Relaxed structures from a DFT study of these cases:
- the sublimation Cu2(C5H10NSe2)4(s) → Cu2(C5H10NSe2)4(g) (C5H10NSe2 has SMILES CCN(CC)C(=[Se])[Se-]); molecular crystal, 2 formula units per primitive cell
- the sublimation 1/2 Cu2(C5H10NSe2)4(s) → CuC10H20N2Se4(g) (C5H10NSe2 has SMILES CCN(CC)C(=[Se])[Se-]); molecular crystal, 2 formula units per primitive cell
- solid Cu2(C5H10NSe2)4 (C5H10NSe2 has SMILES CCN(CC)C(=[Se])[Se-]); molecular crystal, 2 formula units per primitive cell
- gaseous Cu2(C5H10NSe2)4 (C5H10NSe2 has SMILES CCN(CC)C(=[Se])[Se-]); 2 formula units per primitive cell
- gaseous CuC10H20N2Se4, the monomer of Cu2(C5H10NSe2)4 (C5H10NSe2 has SMILES CCN(CC)C(=[Se])[Se-]); 2 formula units per primitive cell

They can include metastable forms, forms that only their symmetry keeps from distorting, and reference structures, such as a clean host or a free molecule. Many lattices were held, and may come from another functional.

The crystal (Cu2(C5H10NSe2)4, net moment 4 μB), relaxed in rev-vdW-DF2 with the lattice free:
{"group": "P2_1/c", "cell": {"a": 9.532, "b": 10.84, "c": 17.038, "beta": 112.27}, "sites": [["C", "4e", 0.0135, 0.6585, 0.5804], ["C", "4e", 0.0386, 0.618, 0.2177], ["C", "4e", 0.1432, 0.7395, 0.6372], ["C", "4e", 0.1441, 0.5089, 0.2546], ["C", "4e", 0.184, 0.6991, 0.7858], ["C", "4e", 0.2767, 0.2223, 0.1589], ["C", "4e", 0.3425, 0.1783, 0.5485], ["C", "4e", 0.3626, 0.0137, 0.0478], ["C", "4e", 0.3784, 0.2431, 0.7494], ["C", "4e", 0.4536, 0.1194, 0.1029], ["Cu", "4e", 0.3119, 0.5383, 0.9358], ["H", "4e", 0.0144, 0.568, 0.6101], ["H", "4e", 0.0243, 0.6437, 0.5188], ["H", "4e", 0.0324, 0.1369, 0.2455], ["H", "4e", 0.0378, 0.0995, 0.3484], ["H", "4e", 0.0771, 0.0751, 0.7509], ["H", "4e", 0.0966, 0.2033, 0.9319], ["H", "4e", 0.1465, 0.6722, 0.1059], ["H", "4e", 0.178, 0.2159, 0.6345], ["H", "4e", 0.2162, 0.0073, 0.7181], ["H", "4e", 0.2166, 0.5261, 0.3215], ["H", "4e", 0.2336, 0.1273, 0.1571], ["H", "4e", 0.2538, 0.6939, 0.6527], ["H", "4e", 0.2669, 0.5126, 0.5655], ["H", "4e", 0.3124, 0.246, 0.7902], ["H", "4e", 0.317, 0.0397, 0.9802], ["H", "4e", 0.4252, 0.1497, 0.7517], ["H", "4e", 0.4353, 0.5682, 0.5559], ["H", "4e", 0.4548, 0.6499, 0.417], ["H", "4e", 0.4742, 0.1922, 0.2762], ["H", "4e", 0.4939, 0.5904, 0.3302], ["N", "4e", 0.1254, 0.7305, 0.2173], ["N", "4e", 0.3575, 0.2271, 0.1004], ["Se", "4e", 0.1524, 0.7265, 0.8871], ["Se", "4e", 0.2206, 0.0392, 0.5426], ["Se", "4e", 0.3045, 0.5591, 0.7917], ["Se", "4e", 0.4375, 0.1681, 0.4693]]}

A free molecule (20 C, 2 Cu, 40 H, 4 N and 8 Se atoms, net moment 2 μB), relaxed in rev-vdW-DF2:
74
pbc="F F F"
H -5.634 -1.002 5.517
H -4.862 -0.698 3.939
H -5.523 -2.317 4.32
H -0.881 -4.372 4.948
H -2.145 -4.385 6.211
H -2.027 -5.736 5.055
H 5.634 1.002 -5.517
H 4.862 0.698 -3.939
H 5.523 2.317 -4.32
H 0.881 4.372 -4.948
H 2.145 4.385 -6.211
H 2.027 5.736 -5.055
H 3.955 4.986 0.541
H 3.909 4.021 -0.957
H 2.448 4.151 0.056
H 5.93 -0.359 -1.04
H 6.047 0.605 0.454
H 4.908 -0.769 0.363
H -3.955 -4.986 -0.541
H -3.909 -4.021 0.957
H -2.448 -4.151 -0.056
H -5.93 0.359 1.04
H -6.047 -0.605 -0.454
H -4.908 0.769 -0.363
H -3.12 -0.952 5.714
H -3.765 -2.553 6.15
H -2.627 -4.197 3.16
H -3.915 -4.21 4.391
H 3.12 0.952 -5.714
H 3.765 2.553 -6.15
H 2.627 4.197 -3.16
H 3.915 4.21 -4.391
H 5.076 2.769 0.911
H 3.621 2.929 1.924
H 4.685 1.803 -1.337
H 3.569 0.424 -1.401
H -5.076 -2.769 -0.911
H -3.621 -2.929 -1.924
H -4.685 -1.803 1.337
H -3.569 -0.424 1.401
Se -1.75 0.11 3.698
Se -0.799 -2.51 2.273
Se 1.75 -0.11 -3.698
Se 0.799 2.51 -2.273
Se 1.218 1.815 2.063
Se -1.218 -1.815 -2.063
C -1.924 -1.753 3.571
C 1.924 1.753 -3.571
C 2.341 1.032 0.787
C -2.341 -1.032 -0.787
N -2.773 -2.469 4.32
N 2.773 2.469 -4.32
N 3.461 1.593 0.331
N -3.461 -1.593 -0.331
Se 1.715 -0.651 0.196
Se -1.715 0.651 -0.196
C -4.997 -1.443 4.736
C -1.923 -4.646 5.164
C 4.997 1.443 -4.736
C 1.923 4.646 -5.164
C 3.544 4.075 0.081
C 5.351 0.063 -0.204
C -3.544 -4.075 -0.081
C -5.351 -0.063 0.204
C -3.643 -1.837 5.321
C -2.866 -3.93 4.2
C 3.643 1.837 -5.321
C 2.866 3.93 -4.2
C 3.977 2.852 0.886
C 4.256 0.979 -0.743
C -3.977 -2.852 -0.886
C -4.256 -0.979 0.743
Cu -0.149 -0.2 1.804
Cu 0.149 0.2 -1.804

A free molecule (20 C, 2 Cu, 40 H, 4 N and 8 Se atoms, net moment 2 μB), relaxed in rev-vdW-DF2:
74
pbc="F F F"
H -5.098 -1.317 5.981
H -4.487 -0.86 4.369
H -5.215 -2.474 4.632
H -0.688 -4.85 4.454
H -1.801 -4.948 5.848
H -1.907 -6.149 4.537
H 2.104 6.125 -4.582
H 0.826 4.882 -4.519
H 1.973 4.922 -5.889
H 4.453 0.735 -4.322
H 5.25 2.317 -4.585
H 5.112 1.152 -5.925
H 5.701 -0.628 -1.773
H 6.067 0.123 -0.2
H 4.807 -1.139 -0.317
H 4.395 4.596 0.678
H 4.106 3.845 -0.913
H 2.778 3.946 0.271
H -4.445 -4.551 -0.623
H -4.147 -3.776 0.954
H -2.826 -3.896 -0.234
H -5.763 0.691 1.76
H -6.125 -0.076 0.193
H -4.871 1.193 0.3
H -2.58 -1.434 5.879
H -3.283 -3.038 6.197
H -2.605 -4.356 2.92
H -3.747 -4.45 4.285
H 2.684 4.314 -2.939
H 3.859 4.347 -4.279
H 2.601 1.371 -5.878
H 3.375 2.942 -6.194
H 4.627 1.64 -1.656
H 3.393 0.367 -1.75
H 5.348 2.269 0.633
H 4.032 2.404 1.824
H -5.399 -2.228 -0.615
H -4.082 -2.374 -1.804
H -4.679 -1.573 1.666
H -3.45 -0.295 1.748
Se -1.365 -0.208 3.857
Se -0.777 -2.677 2.024
Se 1.295 0.214 -3.875
Se 0.762 2.721 -2.075
Se 1.557 1.482 2.1
Se -1.625 -1.427 -2.107
C -1.691 -2.026 3.529
C 1.683 2.021 -3.555
C 2.466 0.782 0.62
C -2.528 -0.723 -0.626
N -2.5 -2.78 4.284
N 2.54 2.734 -4.297
N 3.579 1.308 0.109
N -3.634 -1.253 -0.103
Se 1.631 -0.758 -0.09
Se -1.698 0.829 0.067
C -4.585 -1.691 5.082
C -1.716 -5.089 4.76
C 1.87 5.073 -4.803
C 4.597 1.555 -5.041
C 5.257 -0.276 -0.829
C 3.859 3.786 0.158
C -3.906 -3.734 -0.119
C -5.317 0.333 0.819
C -3.205 -2.232 5.45
C -2.708 -4.207 4.005
C 2.804 4.153 -4.022
C 3.248 2.147 -5.442
C 4.194 0.78 -1.118
C 4.264 2.439 0.749
C -4.314 -2.396 -0.728
C -4.25 -0.716 1.119
Cu -0.004 -0.372 1.768
Cu -0.074 0.439 -1.797

A free molecule (10 C, 1 Cu, 20 H, 2 N and 4 Se atoms, net moment 1 μB), relaxed in rev-vdW-DF2:
37
pbc="F F F"
H -4.965 2 3.936
H -3.765 0.747 3.519
H -3.51 1.796 4.943
H 0.196 4.47 2.665
H -1.28 5.204 3.355
H 0.172 5.004 4.367
H -0.329 -4.264 -5.086
H 0.781 -4.941 -3.87
H -0.607 -3.942 -3.354
H 5.124 -2.744 -3.221
H 4.011 -2.063 -4.433
H 4.18 -1.28 -2.836
H -3.546 2.726 1.99
H -3.291 3.797 3.388
H -0.032 2.503 4.208
H -1.503 3.209 4.917
H 1.784 -2.9 -5.01
H 0.39 -1.931 -4.479
H 3.007 -4.102 -3.29
H 3.186 -3.294 -1.715
Se -2.172 0.874 0.682
Se 0.662 1.332 1.932
Se -0.509 -0.896 -2.207
Se 2.016 -1.306 -0.404
C -1.175 1.718 2.036
C 1.174 -1.716 -2.035
N -1.713 2.504 2.968
N 1.713 -2.503 -2.967
C -3.89 1.767 3.911
C -0.427 4.542 3.568
C 0.167 -4.065 -4.125
C 4.152 -2.248 -3.357
C -3.159 2.767 3.019
C -0.893 3.155 4.001
C 1.015 -2.8 -4.227
C 3.035 -3.12 -2.791
Cu 0 0.001 0.001
